Relaxed surfaces of MgHf2N3 (Pnma)

Miller indices refer to the conventional cell with roughly a = 6.4 Å, b = 4.5 Å, c = 9.5 Å. A slab's termination, or an adsorbate's site, needn't be the most stable one. Unless it was free, the lattice is the bulk crystal's, which may come from another functional.

A (101) slab (16 Hf, 8 Mg and 24 N atoms), relaxed in r2SCAN:
48
Lattice="4.4716 0 0 0 11.4093 0 0 0 25.1209" pbc="T T F"
N 3.354 3.537 7.524
Mg 1.118 3.586 7.505
N 1.118 5.615 8.018
Hf 3.354 5.587 8.002
Mg 1.118 7.719 8.442
N 3.354 7.725 8.453
N 1.118 9.868 8.861
Hf 3.354 9.808 8.988
N 3.354 0.583 9.244
Hf 1.118 0.557 9.392
Hf 3.354 2.773 9.496
N 1.118 2.803 9.584
N 3.354 5.066 10.048
Hf 1.118 5.066 10.193
N 1.118 7.235 10.667
Hf 3.354 7.232 10.678
Hf 1.118 9.358 11.124
N 3.354 9.458 11.057
N 1.118 0.217 11.418
Mg 3.354 0.221 11.526
N 3.354 2.42 11.797
Hf 1.118 2.42 11.881
N 1.118 4.608 12.297
Mg 3.354 4.636 12.308
Mg 1.118 6.773 12.813
N 3.354 6.801 12.824
Hf 3.354 8.989 13.24
N 1.118 8.989 13.324
Mg 1.118 11.188 13.595
N 3.354 11.192 13.702
Hf 3.354 2.051 13.997
N 1.118 1.951 14.064
Hf 1.118 4.177 14.443
N 3.354 4.174 14.454
Hf 3.354 6.343 14.928
N 1.118 6.343 15.073
N 3.354 8.606 15.537
Hf 1.118 8.636 15.625
Hf 3.354 10.852 15.729
N 1.118 10.826 15.877
Hf 1.118 1.601 16.133
N 3.354 1.541 16.26
N 1.118 3.684 16.667
Mg 3.354 3.691 16.679
Hf 1.118 5.823 17.119
N 3.354 5.794 17.103
Mg 3.354 7.824 17.616
N 1.118 7.872 17.597

A (103) slab (32 Hf, 16 Mg and 48 N atoms), relaxed in r2SCAN with the first 42 atoms held:
96
Lattice="4.4716 0 0 0 21.2444 0 0 0 27.7467" pbc="T T F"
Hf 1.118 4.606 11.714
N 3.354 4.588 11.738
N 3.354 11.725 11.738
N 3.354 18.776 11.746
Mg 1.118 11.648 11.757
Hf 1.118 18.786 11.757
Hf 3.354 2.458 12.449
Mg 3.354 9.596 12.449
N 1.118 2.469 12.46
N 1.118 9.52 12.468
Hf 3.354 16.638 12.492
N 1.118 16.656 12.468
Mg 1.118 0.34 13.131
N 3.354 0.371 13.203
Hf 1.118 7.411 13.189
N 3.354 7.419 13.16
Hf 1.118 14.537 13.176
N 3.354 14.522 13.174
N 1.118 5.298 13.833
Hf 3.354 19.502 13.848
Mg 3.354 5.329 13.905
N 1.118 12.392 13.862
Hf 3.354 12.376 13.86
N 1.118 19.494 13.877
Hf 1.118 10.275 14.544
Hf 1.118 3.21 14.587
N 3.354 3.2 14.576
N 3.354 10.257 14.568
Mg 1.118 17.317 14.587
N 3.354 17.393 14.568
N 1.118 1.081 15.298
Hf 3.354 1.063 15.322
N 1.118 8.138 15.29
Hf 3.354 8.127 15.279
N 1.118 15.189 15.298
Mg 3.354 15.265 15.279
Mg 1.118 6.009 15.961
N 3.354 6.04 16.033
Hf 1.118 13.08 16.018
N 3.354 13.088 15.989
Hf 1.118 20.206 16.006
N 3.354 20.191 16.004
N 3.354 17.232 7.605
Hf 1.118 17.064 7.698
N 1.118 15.133 8.214
Mg 3.354 15.114 8.26
N 3.354 13.044 8.907
Hf 1.118 13.111 9.048
N 1.118 10.965 9.634
N 1.118 17.884 9.575
Mg 3.354 3.635 9.7
Hf 3.354 17.836 9.675
N 1.118 3.672 9.759
Hf 3.354 11.015 9.793
N 3.354 8.85 10.33
Hf 1.118 1.674 10.445
N 3.354 1.685 10.419
Mg 1.118 15.869 10.383
N 3.354 15.916 10.383
Hf 1.118 8.9 10.493
N 1.118 6.756 11.034
N 1.118 13.802 11.038
Hf 3.354 13.856 11.059
N 1.118 20.856 11.071
Hf 3.354 6.788 11.169
Mg 3.354 20.934 11.152
Hf 3.354 17.989 16.535
Hf 3.354 3.977 16.626
N 1.118 10.982 16.644
N 1.118 3.929 16.717
Mg 3.354 11.014 16.696
N 1.118 18.013 16.673
Hf 1.118 15.92 17.243
Mg 1.118 1.77 17.337
N 3.354 1.863 17.403
Hf 1.118 8.92 17.361
N 3.354 8.914 17.444
N 3.354 15.952 17.407
Hf 3.354 13.743 18.016
N 1.118 13.887 18.104
N 1.118 20.977 18.117
Mg 3.354 21.012 18.093
N 1.118 6.744 18.228
Hf 3.354 6.711 18.344
Hf 1.118 4.547 18.707
N 3.354 4.604 18.848
Mg 1.118 11.743 18.769
N 3.354 11.805 18.83
Hf 3.354 2.472 19.362
N 1.118 9.718 19.441
Hf 3.354 9.715 19.416
N 1.118 2.469 19.505
Hf 1.118 0.446 19.969
N 3.354 0.451 20.167
N 3.354 7.733 20.173
Mg 1.118 7.785 20.196

A (103) slab (32 Hf, 16 Mg and 48 N atoms), relaxed in r2SCAN:
96
Lattice="4.4716 0 0 0 21.2444 0 0 0 28.4573" pbc="T T F"
Mg 3.354 19.031 7.45
N 1.118 19.088 7.498
N 3.354 17.12 8.248
Hf 1.118 17.123 8.271
N 1.118 0.972 8.869
N 1.118 15.042 8.887
Hf 3.354 0.902 8.997
Mg 3.354 15.106 8.957
Hf 1.118 20.109 9.342
N 3.354 20.133 9.443
N 3.354 12.986 9.665
Hf 1.118 13.129 9.735
N 1.118 17.922 10.24
N 1.118 10.943 10.342
Hf 3.354 17.951 10.328
Mg 3.354 3.849 10.43
N 1.118 3.826 10.458
Hf 3.354 10.979 10.524
N 3.354 1.723 10.925
Hf 1.118 1.774 10.908
Mg 1.118 15.874 11.013
N 3.354 8.865 11.097
N 3.354 15.891 11.058
Hf 1.118 8.898 11.265
N 1.118 20.829 11.615
N 1.118 13.787 11.737
Mg 3.354 20.874 11.727
N 1.118 6.788 11.818
Hf 3.354 13.875 11.766
Hf 3.354 6.851 11.961
Hf 1.118 4.689 12.343
N 3.354 18.79 12.338
N 3.354 4.639 12.422
N 3.354 11.686 12.441
Hf 1.118 18.79 12.368
Mg 1.118 11.665 12.522
N 1.118 16.64 13.14
Hf 3.354 2.425 13.177
N 1.118 2.486 13.179
N 1.118 9.552 13.192
Hf 3.354 16.63 13.151
Mg 3.354 9.632 13.26
Mg 1.118 0.357 13.745
N 3.354 0.383 13.838
Hf 1.118 14.518 13.847
N 3.354 7.443 13.943
N 3.354 14.515 13.916
Hf 1.118 7.441 14.03
Hf 3.354 19.472 14.428
N 1.118 12.398 14.541
N 1.118 19.47 14.515
N 1.118 5.286 14.619
Hf 3.354 12.395 14.61
Mg 3.354 5.312 14.713
Mg 1.118 17.281 15.197
Hf 1.118 3.244 15.28
N 3.354 3.182 15.279
Hf 1.118 10.283 15.306
N 3.354 10.273 15.317
N 3.354 17.362 15.266
Mg 3.354 15.248 15.936
N 1.118 1.03 16.035
N 1.118 15.227 16.016
Hf 3.354 0.98 16.114
N 1.118 8.123 16.119
Hf 3.354 8.123 16.089
Hf 1.118 20.062 16.496
N 3.354 20.125 16.639
Mg 1.118 6.039 16.73
Hf 1.118 13.039 16.691
N 3.354 13.126 16.721
N 3.354 6.084 16.843
Hf 3.354 18.015 17.193
N 1.118 11.022 17.399
Mg 3.354 11.039 17.444
N 1.118 18.048 17.36
N 1.118 3.946 17.532
Hf 3.354 3.895 17.549
Hf 1.118 15.934 17.933
Mg 1.118 1.82 18.028
N 3.354 1.843 17.999
Hf 1.118 8.963 18.129
N 3.354 15.971 18.115
N 3.354 8.991 18.217
Hf 3.354 13.785 18.723
N 1.118 13.927 18.792
N 1.118 6.78 19.014
Hf 3.354 6.804 19.115
Hf 1.118 4.767 19.461
Mg 1.118 11.807 19.5
N 3.354 4.697 19.588
N 3.354 11.872 19.57
N 1.118 9.793 20.21
Hf 3.354 9.79 20.187
N 3.354 7.825 20.96
Mg 1.118 7.882 21.007
